Relaxed structures from a DFT study of the aqueous equilibrium [Hg(H2O)6]²⁺ + C2H3N3 ⇌ [Hg(C2H3N3)(H2O)5]²⁺ + H2O; ligand, in any protonation state: 1,2,4-triazole

They can include metastable forms and fragments. Learned potentials proposed many of the starting structures.

A dissolved species (2 C, 13 H, 1 Hg, 3 N and 5 O atoms, charge +2, singlet), relaxed in B3LYP-D4 in a continuum of water:
24
pbc="F F F"
Hg -0.014 0.605 -0.638
C -0.086 -2.7 2
N 0.803 -1.965 2.725
C 0.985 -0.809 2.055
N 0.236 -0.849 0.972
N -0.442 -2.035 0.927
H -0.436 -3.69 2.285
H 1.638 0.005 2.363
O 1.903 -0.117 -2.132
O 1.438 2.481 0.118
O -1.541 -1.306 -1.581
O -0.425 1.889 -2.488
O -2.073 1.84 0.157
H 1.246 -2.232 3.606
H 2.703 -0.197 -1.587
H 1.725 -1.022 -2.436
H 1.124 2.819 0.973
H 1.325 3.226 -0.496
H -1.415 -1.857 -0.777
H -2.462 -1.006 -1.539
H -0.205 1.405 -3.303
H -1.372 2.098 -2.557
H -1.886 2.23 1.026
H -2.769 1.185 0.328

A dissolved species (2 C, 11 H, 1 Hg, 3 N and 4 O atoms, charge +2, singlet), relaxed in B3LYP-D4 in a continuum of water:
21
pbc="F F F"
Hg 0.145 -0.215 -0.812
C 0.837 1.26 1.904
N 0.225 1.611 3.051
C -1.063 1.178 2.958
N -1.252 0.582 1.806
N -0.053 0.64 1.152
H 1.877 1.456 1.649
H -1.811 1.315 3.736
O 0.584 -2.416 -1.57
O 2.519 0.128 -1.393
O -0.328 0.201 -3.033
O -2.386 -0.718 -0.453
H 0.651 2.105 3.838
H 1.03 -2.936 -0.88
H -0.251 -2.885 -1.739
H 2.637 0.044 -2.353
H 2.779 1.041 -1.189
H 0.036 -0.51 -3.589
H -1.289 0.175 -3.181
H -2.507 -1.677 -0.368
H -2.379 -0.378 0.467

A dissolved species (2 C, 9 H, 1 Hg, 3 N and 3 O atoms, charge +2, singlet), relaxed in B3LYP-D4 in a continuum of water:
18
pbc="F F F"
Hg -0.007 -0.713 -0.096
C 0.549 2.322 0.257
N 0.29 1.152 0.853
C 0.246 1.425 2.195
N 0.465 2.696 2.441
N 0.651 3.236 1.216
H 0.658 2.508 -0.809
H 0.053 0.675 2.96
O 1.321 -1.721 -1.756
O -0.276 -2.885 0.611
O -1.918 -1.069 -1.484
H 0.844 4.234 1.103
H 1.744 -1.047 -2.316
H 0.764 -2.239 -2.363
H -0.843 -2.931 1.4
H -0.73 -3.421 -0.062
H -1.803 -1.874 -2.018
H -2.008 -0.348 -2.131

A dissolved species (2 C, 7 H, 1 Hg, 3 N and 2 O atoms, charge +2, singlet), relaxed in B3LYP-D4 in a continuum of water:
15
pbc="F F F"
Hg 1.017 0.483 0.62
C -1.283 -0.81 -0.905
N 0.029 -0.821 -0.631
C 0.551 -1.872 -1.344
N -0.377 -2.492 -2.03
N -1.511 -1.813 -1.741
H -2.03 -0.116 -0.521
H 1.604 -2.147 -1.334
O 2.345 1.579 1.846
O -0.678 1.955 1.676
H -1.426 1.421 1.992
H 2.002 2.469 2.056
H -2.408 -2.087 -2.148
H -1.064 2.547 1.009
H 3.231 1.705 1.455

A dissolved species (2 C, 11 H, 1 Hg, 3 N and 4 O atoms, charge +2, singlet), relaxed in B3LYP-D4 in a continuum of water:
21
pbc="F F F"
Hg 0.16 -0.203 -0.807
C 0.814 1.29 1.912
N 0.192 1.629 3.057
C -1.087 1.169 2.959
N -1.259 0.57 1.806
N -0.06 0.652 1.157
H 1.851 1.508 1.663
H -1.841 1.291 3.735
O 0.557 -2.413 -1.558
O 2.521 0.081 -1.437
O -0.331 0.263 -3.019
O -2.358 -0.754 -0.457
H 0.604 2.132 3.845
H 1.154 -2.879 -0.947
H -0.271 -2.924 -1.54
H 2.63 -0.084 -2.388
H 2.786 1.008 -1.314
H 0.044 -0.424 -3.598
H -1.292 0.222 -3.165
H -2.452 -1.717 -0.371
H -2.361 -0.414 0.464

A dissolved species (2 C, 11 H, 1 Hg, 3 N and 4 O atoms, charge +2, singlet), relaxed in B3LYP-D4 in a continuum of water:
21
pbc="F F F"
Hg 0.162 -0.204 -0.793
C 0.84 1.261 1.934
N 0.223 1.605 3.08
C -1.065 1.171 2.978
N -1.247 0.582 1.822
N -0.045 0.644 1.174
H 1.881 1.459 1.687
H -1.817 1.303 3.754
O 0.601 -2.406 -1.54
O 2.525 0.165 -1.388
O -0.324 0.235 -3.009
O -2.367 -0.718 -0.446
H 0.644 2.095 3.872
H 0.79 -2.994 -0.79
H -0.193 -2.778 -1.96
H 2.701 -0.189 -2.275
H 2.707 1.116 -1.459
H 0.104 -0.422 -3.586
H -1.278 0.134 -3.171
H -2.475 -1.679 -0.361
H -2.366 -0.379 0.475

A dissolved species with 12 outer waters (2 C, 37 H, 1 Hg, 3 N and 17 O atoms, charge +2, singlet), relaxed in B3LYP-D4 in a continuum of water:
60
pbc="F F F"
Hg -0.336 -0.001 -0.129
C -0.797 -3.107 2.749
N 0.559 -3.138 2.673
C 0.909 -2.178 1.794
N -0.192 -1.593 1.36
N -1.273 -2.175 1.955
H -1.391 -3.764 3.38
H 1.927 -1.938 1.485
O 1.744 -0.592 -1.474
O 1.104 1.382 1.396
O -1.638 -2.016 -1.474
O -0.736 1.342 -1.856
O -2.404 1.201 0.822
H 1.209 -3.776 3.194
H 2.418 -1.029 -0.9
H 1.427 -1.258 -2.123
H 0.87 2.336 1.334
H 2.052 1.344 1.133
H -1.651 -2.763 -0.857
H -2.576 -1.682 -1.496
H -0.438 0.964 -2.744
H -1.719 1.507 -1.918
H -2.192 1.871 1.521
H -2.958 0.494 1.227
O 0.415 4.058 1.079
H 1.047 4.715 1.407
H 0.52 4.038 0.094
O -4.15 -1.033 -1.3
H -4.025 -0.085 -1.515
H -4.151 -1.061 -0.316
O 2.923 1.862 -1.99
H 2.447 1 -1.956
H 2.219 2.54 -1.901
O -3.765 -1.072 1.473
H -4.386 -1.236 2.197
H -2.931 -1.566 1.697
O 0.03 0.422 -4.19
H 0.201 -0.535 -4.015
H 0.895 0.802 -4.408
O 3.739 1.333 0.537
H 3.565 1.646 -0.39
H 4.4 1.932 0.914
O -3.367 1.66 -1.612
H -3.842 2.48 -1.815
H -3.165 1.675 -0.639
O 0.743 3.624 -1.577
H 0.509 4.285 -2.246
H 0.121 2.869 -1.716
O 0.35 -2.12 -3.287
H -0.452 -2.206 -2.712
H 0.458 -2.962 -3.753
O 3.684 -1.386 0.298
H 3.876 -0.43 0.454
H 4.496 -1.754 -0.081
O -1.764 3.198 2.536
H -1.408 2.893 3.385
H -0.992 3.575 2.055
O 2.219 -4.837 4.067
H 2.825 -4.38 4.673
H 2.796 -5.375 3.502

A dissolved species with 12 outer waters (2 C, 35 H, 1 Hg, 3 N and 16 O atoms, charge +2, singlet), relaxed in B3LYP-D4 in a continuum of water:
57
pbc="F F F"
Hg -0.426 0.524 -0.121
C 1.247 1.31 2.409
N 1.321 1.096 3.735
C 0.258 0.314 4.054
N -0.451 0.051 2.979
N 0.181 0.683 1.946
H 1.946 1.899 1.819
H 0.033 -0.035 5.059
O -0.635 -1.714 -1.061
O 2.103 0.319 -0.604
O -0.767 1.444 -2.123
O -2.959 0.461 0.181
H 2.057 1.464 4.39
H -0.054 -2.296 -0.503
H -1.554 -1.991 -0.827
H 2.25 0.181 -1.57
H 2.386 1.253 -0.437
H -0.654 0.701 -2.787
H -1.723 1.745 -2.167
H -3.146 -0.504 0.091
H -3.136 0.663 1.135
O 2.801 -1.488 1.293
H 3.691 -1.833 1.127
H 2.641 -0.816 0.582
O -3.049 -2.255 0.092
H -3.742 -2.921 -0.03
H -2.584 -2.463 0.948
O 0.785 -3.17 0.714
H 1.107 -4.061 0.512
H 1.585 -2.629 0.956
O 1.559 2.877 -2.896
H 1.984 2.04 -3.18
H 0.664 2.577 -2.636
O 3.268 2.085 5.389
H 3.759 1.4 5.87
H 2.934 2.679 6.08
O 2.325 0.182 -3.336
H 3.003 -0.308 -3.825
H 1.456 -0.226 -3.574
O -0.226 -0.702 -3.569
H -0.386 -1.28 -2.788
H -0.771 -1.05 -4.316
O -1.473 -2.594 2.257
H -1.255 -1.688 2.562
H -0.66 -2.881 1.782
O -1.695 -1.586 -5.707
H -1.671 -2.548 -5.831
H -2.639 -1.374 -5.632
O 2.597 2.995 -0.354
H 2.283 3.093 -1.289
H 3.521 3.287 -0.363
O -3.306 2.159 -1.902
H -3.919 1.819 -2.572
H -3.385 1.546 -1.131
O -3.236 0.859 2.864
H -2.362 0.459 3.054
H -3.882 0.25 3.254
